Relaxed structures: AlSb/InP on InAs0.375P0.625(001)

Each layer is strained to the substrate's lattice, and an alloy is one quasirandom cell.

A superlattice of the two layers (Al6In6P6Sb6), relaxed in r2SCAN:
24
Lattice="4.2144 0 0 0 4.2144 0 0 0 36.4817" pbc="T T T"
Al 0 0 0.812
Sb 2.107 0 2.396
Al 2.107 2.107 3.979
Sb 0 2.107 5.568
Al 0 0 7.156
Sb 2.107 0 8.745
Al 2.107 2.107 10.334
Sb 0 2.107 11.922
Al 0 0 13.511
Sb 2.107 0 15.1
Al 2.107 2.107 16.692
Sb 0 2.107 18.258
In 0 0 20.053
P 2.107 0 21.508
In 2.107 2.107 22.966
P 0 2.107 24.419
In 0 0 25.872
P 2.107 0 27.325
In 2.107 2.107 28.778
P 0 2.107 30.232
In 0 0 31.685
P 2.107 0 33.139
In 2.107 2.107 34.591
P 0 2.107 36.07
